Relaxed point defects in Zr2AlC (P63/mmc)

Each is one defect in a periodic cell, named by the atoms that it adds and removes. Nearby atoms may have rearranged, and its site needn't be the most stable one. Unless it was free, the lattice is the bulk crystal's, which may come from another functional.

One interstitial Al atom (Al19C18Zr36), relaxed in r2SCAN with the lattice free:
73
Lattice="4.9897 8.6424 0 4.9897 -8.6424 0 0 0 -14.5939" pbc="T T T"
C 4.991 2.88 -14.545
Zr 5.001 -4.801 -13.374
Zr 3.324 -1.931 -13.374
Zr 6.648 -1.914 -13.374
Zr 1.655 0.957 -13.37
Zr 8.324 0.951 -13.37
Zr 4.995 6.73 -13.37
Zr 4.987 0.941 -13.321
Zr 6.672 3.845 -13.321
Zr 3.315 3.852 -13.321
Al 4.993 -6.703 -10.972
Al 3.379 -3.81 -10.972
Al 6.601 -3.814 -10.972
Al 1.681 -0.973 -10.972
Al 4.994 -1.022 -10.972
Al 8.3 -0.97 -10.972
Al 3.259 1.9 -10.972
Al 6.706 1.869 -10.972
Al 5.009 4.87 -10.972
Zr 5.001 -4.801 -8.57
Zr 3.324 -1.931 -8.57
Zr 6.648 -1.914 -8.57
Zr 4.987 0.941 -8.623
Zr 1.655 0.957 -8.574
Zr 8.324 0.951 -8.574
Zr 6.672 3.845 -8.623
Zr 3.315 3.852 -8.623
Zr 4.995 6.73 -8.574
C 4.991 2.88 -7.399
C 3.343 -5.77 -7.343
C 4.991 -2.882 -7.308
C 8.316 -2.866 -7.343
C 0.002 -0.001 -7.319
C 3.315 -0.01 -7.343
C 6.644 0.003 -7.323
C 1.674 2.886 -7.323
C 6.656 5.749 -7.323
Zr 3.366 1.924 -6.115
Zr 6.631 1.95 -6.115
Zr 4.977 4.765 -6.115
Zr 5.012 -6.722 -6.026
Zr 3.325 -3.878 -6.044
Zr 6.687 -3.827 -6.044
Zr 1.655 -0.98 -6.026
Zr 4.962 -0.941 -6.044
Zr 8.307 -0.943 -6.026
Al 5.088 -4.65 -3.675
Al 3.412 -2.082 -3.675
Al 6.474 -1.914 -3.675
Al 0.002 -0.001 -3.675
Al 2.494 0.657 -3.675
Al 5.234 1.003 -3.675
Al 8.165 1.828 -3.675
Al 3.245 3.608 -3.675
Al 6.495 4.028 -3.675
Al 4.315 6.154 -3.675
Zr 5.012 -6.722 -1.324
Zr 3.325 -3.878 -1.306
Zr 6.687 -3.827 -1.306
Zr 1.655 -0.98 -1.324
Zr 4.962 -0.941 -1.306
Zr 8.307 -0.943 -1.324
Zr 3.366 1.924 -1.236
Zr 6.631 1.95 -1.236
Zr 4.977 4.765 -1.236
C 3.343 -5.77 -0.007
C 4.991 -2.882 -0.043
C 8.316 -2.866 -0.007
C 0.002 -0.001 -0.031
C 3.315 -0.01 -0.007
C 6.644 0.003 -0.028
C 1.674 2.886 -0.028
C 6.656 5.749 -0.028
